Relaxed crystal structures

CuGa2Te4 (I-42m), relaxed in r2SCAN:
{"group": "I-42m", "cell": {"a": 5.763, "c": 12.398}, "sites": [["Cu", "2a", 0, 0, 0], ["Ga", "4d", 0, 0.5, 0.25], ["Te", "8i", 0.2379, 0.2379, 0.3837]]}

CuGa2Te4 (I-4), relaxed in r2SCAN:
{"group": "I-4", "cell": {"a": 5.915, "c": 11.738}, "sites": [["Cu", "2a", 0, 0, 0], ["Ga", "2b", 0, 0, 0.5], ["Ga", "2c", 0, 0.5, 0.25], ["Te", "8g", 0.2616, 0.2265, 0.1304]]}

Pd3CuGa (Cmcm), relaxed in r2SCAN:
{"group": "Cmcm", "cell": {"a": 4.126, "b": 16.369, "c": 4.126}, "sites": [["Pd", "4c", 0, 0.0592, 0.25], ["Pd", "4c", 0, 0.2499, 0.25], ["Pd", "4c", 0, 0.4413, 0.25], ["Cu", "4c", 0, 0.6517, 0.25], ["Ga", "4c", 0, 0.8494, 0.25]]}

Pd3CuGa (Cmmm), relaxed in r2SCAN:
{"group": "Cmmm", "cell": {"a": 19.883, "b": 4.046, "c": 3.489}, "sites": [["Pd", "2a", 0, 0, 0], ["Ga", "4g", 0.4001, 0, 0], ["Cu", "4g", 0.2045, 0, 0], ["Pd", "2c", 0.5, 0, 0.5], ["Pd", "4h", 0.1055, 0, 0.5], ["Pd", "4h", 0.3003, 0, 0.5]]}
